Relaxed structures: Sc2S2Se

Films of Sc2S2Se with (100) faces were cut to different thicknesses. Each has the bulk's composition, and bare surfaces. Indices refer to the conventional cell of the ordered crystal (I-4m2). The in-plane lattice was held at the bulk's, and all atoms relaxed.

The (100) surface of Sc2S2Se (I-4m2), 5.7 Å film, relaxed in LDA (Quantum ESPRESSO):
15
Lattice="3.7742 0 0 0 15.9984 0 0 0 16.7751" pbc="T T F"
S 0 1.282 5.147
S 0 5.423 5.98
Sc 1.887 15.974 6.028
Se 0 13.986 6.509
Sc 0 3.291 6.617
S 1.887 0.412 8.388
Se 1.887 3.769 8.388
Sc 0 6.275 8.388
S 1.887 7.686 8.388
Sc 1.887 13.934 8.388
Sc 0 3.291 10.158
Se 0 13.986 10.266
Sc 1.887 15.974 10.747
S 0 5.423 10.795
S 0 1.282 11.628

The (100) surface of Sc2S2Se (I-4m2), 7.6 Å film, relaxed in LDA (Quantum ESPRESSO):
20
Lattice="3.7742 0 0 0 15.9984 0 0 0 18.6626" pbc="T T F"
S 0 5.743 6.241
Se 0 13.626 6.311
S 0 1.306 6.729
Sc 1.887 15.681 6.958
S 1.887 9.413 7.238
Sc 0 3.77 7.445
Sc 0 7.867 7.439
Sc 1.887 12.445 7.791
S 1.887 14.634 9.085
Se 1.887 3.506 9.197
Se 0 11.505 9.466
S 0 6.634 9.578
Sc 0 4.446 10.872
Sc 1.887 11.769 11.217
Sc 1.887 15.867 11.223
S 0 1.414 11.425
Sc 0 7.682 11.704
S 1.887 9.305 11.934
Se 1.887 5.627 12.352
S 1.887 13.743 12.422

The (100) surface of Sc2S2Se (I-4m2), 9.4 Å film, relaxed in LDA (Quantum ESPRESSO):
25
Lattice="3.7742 0 0 0 15.9984 0 0 0 20.5501" pbc="T T F"
S 0 1.013 6.301
S 0 5.969 6.51
Se 0 13.122 6.481
Sc 1.887 15.29 6.532
Sc 0 3.628 6.868
S 1.887 9.493 7.856
Sc 0 7.935 8.001
Sc 1.887 12.209 8.293
Se 1.887 3.888 8.512
S 1.887 14.655 8.772
Sc 1.887 0.443 10.275
S 0 1.864 10.275
Sc 0 4.431 10.275
S 0 6.904 10.275
Se 0 11.933 10.275
S 1.887 14.655 11.778
Se 1.887 3.888 12.039
Sc 1.887 12.209 12.257
Sc 0 7.935 12.55
S 1.887 9.493 12.694
Sc 0 3.628 13.682
S 0 5.969 14.04
Sc 1.887 15.29 14.018
Se 0 13.122 14.069
S 0 1.013 14.249

The (100) surface of Sc2S2Se (I-4m2), 11.3 Å film, relaxed in LDA (Quantum ESPRESSO):
30
Lattice="3.7742 0 0 0 15.9984 0 0 0 22.4376" pbc="T T F"
S 0 1.455 5.869
Se 0 13.895 6.122
Sc 1.887 15.931 6.279
S 0 5.174 6.447
S 1.887 8.444 7.452
Sc 0 3.234 7.557
Sc 0 7.105 7.898
Sc 1.887 13.267 7.926
S 1.887 15.574 8.634
Se 1.887 3.065 9.382
Se 0 12.36 9.477
S 0 6.356 10.328
S 1.887 9.599 10.535
Sc 1.887 0.503 10.908
Sc 0 4.025 11.113
Sc 1.887 12.024 11.325
Sc 0 8.503 11.53
S 0 1.6 11.903
S 1.887 14.355 12.109
Se 1.887 4.36 12.961
Se 0 11.064 13.056
S 0 7.575 13.804
Sc 0 5.268 14.512
Sc 1.887 15.105 14.539
Sc 1.887 11.234 14.881
S 0 0.445 14.985
S 1.887 13.173 15.991
Sc 0 7.932 16.159
Se 1.887 5.896 16.316
S 1.887 9.454 16.568
